Relaxed crystal structures

CdAl2GeN4 (I-42m), relaxed in r2SCAN:
{"group": "I-42m", "cell": {"a": 4.618, "c": 8.751}, "sites": [["Cd", "2a", 0, 0, 0], ["Ge", "2b", 0, 0, 0.5], ["Al", "4d", 0, 0.5, 0.25], ["N", "8i", 0.2823, 0.2823, 0.1379]]}

CdAl2GeN4 (Pmn21), relaxed in r2SCAN:
{"group": "Pmn2_1", "cell": {"a": 6.515, "b": 5.497, "c": 5.224}, "sites": [["Cd", "2a", 0, 0.8325, 0], ["Ge", "2a", 0, 0.1833, 0.5015], ["Al", "4b", 0.2504, 0.3348, 0.0006], ["N", "4b", 0.2187, 0.3511, 0.3602], ["N", "2a", 0, 0.2197, 0.858], ["N", "2a", 0, 0.8474, 0.4329]]}

CdAl2GeN4 (Cmc21), relaxed in r2SCAN:
{"group": "Cmc2_1", "cell": {"a": 6.501, "b": 10.997, "c": 5.239}, "sites": [["Cd", "4a", 0, 0.1632, 0], ["Ge", "4a", 0, 0.3382, 0.4977], ["Al", "8b", 0.2412, 0.4171, -0.0047], ["N", "8b", 0.2214, 0.4236, 0.356], ["N", "4a", 0, 0.3494, 0.8529], ["N", "4a", 0, 0.1669, 0.4267]]}

ZnAl2GeN4 (Cmc21), relaxed in r2SCAN:
{"group": "Cmc2_1", "cell": {"a": 6.309, "b": 10.793, "c": 5.1}, "sites": [["Zn", "4a", 0, 0.1656, 0], ["Ge", "4a", 0, 0.3352, 0.5016], ["Al", "8b", 0.2468, 0.4162, -0.0007], ["N", "8b", 0.2359, 0.4197, 0.3702], ["N", "4a", 0, 0.341, 0.8673], ["N", "4a", 0, 0.1674, 0.4018]]}

CdAl2GeN4 (Pc), relaxed in r2SCAN:
{"group": "Pn", "cell": {"a": 5.228, "b": 5.582, "c": 6.406, "beta": 89.88}, "sites": [["Al", "2a", 0, 0.1586, 0], ["Al", "2a", 0.5007, 0.3196, 0.7496], ["Cd", "2a", 0.5001, 0.3398, 0.249], ["Ge", "2a", 0.9989, 0.161, 0.4985], ["N", "2a", 0.6443, 0.1488, 0.5273], ["N", "2a", 0.0678, 0.3437, 0.2518], ["N", "2a", 0.6404, 0.1432, 0.9707], ["N", "2a", 0.1402, 0.2824, 0.7463]]}
